Relaxed point defects in Cu2SiTe3 (Cc)

Each is one defect in a periodic cell, named by the atoms that it adds and removes. Nearby atoms may have rearranged, and its site needn't be the most stable one. Unless it was free, the lattice is the bulk crystal's, which may come from another functional.

One interstitial Li atom (Cu16LiSi8Te24, charge -1), relaxed in r2SCAN+rVV10:
49
Lattice="-5.9425 -6.2662 6.8137 5.9425 -6.2662 -6.8137 8.4403 -6.2662 6.8201" pbc="T T T"
Cu 8.308 -9.392 -3.393
Cu 4.69 -7.347 -3.387
Te 3.596 -9.443 -2.474
Te 7.105 -7.315 -2.529
Te 3.651 -5.206 -2.526
Cu 0.126 -11.496 0.006
Cu 3.614 -5.153 0.038
Cu 7.268 -11.518 0.077
Cu 3.676 -9.436 0.071
Si 7.268 -7.36 0.093
Cu 0.192 -3.172 0.056
Si 0.229 -7.343 0.193
Te 9.696 -11.43 0.933
Te 6.077 -9.427 0.91
Te 2.608 -7.305 0.945
Te 6.049 -5.192 0.931
Te 2.617 -2.982 0.886
Te 2.534 -11.511 1.005
Te 6.359 -13.595 1.2
Cu -1.115 -9.417 3.368
Cu 5.994 -9.355 3.439
Cu 9.666 -15.575 3.477
Si 9.694 -11.474 3.549
Cu 2.349 -7.313 3.476
Si -1.209 -5.283 3.483
Si 2.386 -11.402 3.585
Si 6.034 -5.183 3.557
Cu 5.947 -13.607 3.675
Te -2.557 -7.402 3.843
Te 4.817 -11.438 4.298
Te 8.39 -9.436 4.311
Te 4.784 -7.326 4.348
Te 1.191 -5.222 4.318
Te 4.748 -15.703 4.357
Te 8.409 -13.578 4.41
Te 1.181 -9.349 4.432
Li -4.583 -7.347 5.861
Cu 4.926 -11.488 6.838
Si -1.844 -7.191 6.821
Cu 5.002 -15.671 6.873
Cu 1.393 -9.406 6.958
Si 4.979 -7.347 6.97
Te 3.732 -13.59 7.609
Te 7.414 -15.69 7.653
Te 7.356 -11.455 7.694
Te 7.394 -7.332 7.702
Te 3.801 -9.424 7.755
Cu 3.377 -13.591 10.073
Te 2.524 -11.434 11.059

One interstitial Li atom (Cu32LiSi16Te48, charge +1), relaxed in r2SCAN+rVV10:
97
Lattice="14.3828 0 0.0065 -4.6935 0 13.6306 7.1914 -12.5324 0.0032" pbc="T T T"
Cu 7.195 -11.462 0.005
Cu 14.385 -11.463 0.049
Cu 10.862 -9.447 0.034
Cu 18.044 -9.447 0.019
Cu 7.27 -3.188 0.033
Cu 14.462 -3.184 0.033
Si 7.302 -7.323 0.139
Si 3.709 -1.061 0.144
Si 14.496 -7.321 0.155
Si 10.896 -1.063 0.171
Te 9.607 -11.482 0.924
Te 16.802 -11.48 0.935
Te 6.047 -9.368 0.881
Te 13.245 -9.363 0.906
Te 9.716 -7.332 0.857
Te 16.911 -7.33 0.858
Te 6.003 -5.217 0.918
Te 13.196 -5.214 0.92
Te 2.461 -3.104 0.899
Te 9.652 -3.111 0.906
Te 6.123 -1.074 0.862
Te 13.317 -1.067 0.857
Cu 6.08 -9.349 3.416
Cu 13.288 -9.336 3.438
Cu 9.607 -7.334 3.4
Cu 16.802 -7.335 3.402
Cu 2.496 -3.087 3.432
Cu 9.691 -3.087 3.439
Cu 6.016 -1.077 3.404
Cu 13.206 -1.07 3.403
Si 9.719 -11.471 3.545
Si 6.128 -5.207 3.542
Si 13.319 -5.201 3.545
Si 16.918 -11.47 3.56
Te 12.145 -11.463 4.239
Te 19.332 -11.467 4.264
Te 8.465 -9.426 4.289
Te 15.67 -9.424 4.307
Te 4.833 -7.315 4.319
Te 12.022 -7.311 4.327
Te 8.541 -5.202 4.261
Te 15.732 -5.204 4.262
Te 4.879 -3.164 4.304
Te 12.075 -3.159 4.31
Te 1.24 -1.053 4.321
Te 8.431 -1.054 4.317
Cu 4.83 -11.461 6.8
Cu 12.028 -11.446 6.764
Cu 8.477 -9.442 6.817
Cu 15.726 -9.429 6.833
Cu 1.25 -5.191 6.799
Cu 8.441 -5.198 6.803
Cu 4.941 -3.198 6.835
Cu 12.117 -3.179 6.842
Si 4.956 -7.321 6.941
Si 12.176 -7.295 6.946
Si 1.335 -1.051 6.942
Si 8.562 -1.087 6.934
Te 7.242 -11.474 7.721
Te 14.486 -11.476 7.726
Te 3.718 -9.364 7.716
Te 10.867 -9.336 7.69
Te 7.365 -7.323 7.672
Te 14.578 -7.326 7.679
Te 3.659 -5.215 7.726
Te 10.853 -5.211 7.731
Te 0.118 -3.104 7.714
Te 7.312 -3.111 7.72
Te 3.775 -1.078 7.656
Te 10.966 -1.064 7.674
Li 11.922 -11.422 9.328
Cu 3.76 -9.328 10.247
Cu 7.248 -7.331 10.212
Cu 14.449 -7.338 10.217
Cu 0.15 -3.091 10.245
Cu 7.351 -3.099 10.249
Cu 3.662 -1.095 10.235
Cu 10.869 -1.076 10.218
Si 7.339 -11.478 10.339
Cu 10.874 -9.306 10.268
Si 3.782 -5.208 10.349
Si 14.643 -11.481 10.381
Si 10.98 -5.193 10.358
Te 9.751 -11.47 11.127
Te 17.04 -11.458 11.1
Te 6.137 -9.425 11.132
Te 13.317 -9.446 11.108
Te 2.483 -7.308 11.143
Te 6.188 -5.202 11.083
Te 13.388 -5.204 11.085
Te 2.528 -3.174 11.131
Te 9.73 -3.158 11.13
Te -1.106 -1.059 11.142
Te 9.657 -7.275 11.157
Te 6.111 -1.054 11.153
Cu -1.102 -5.195 13.623
Cu 6.09 -5.199 13.627
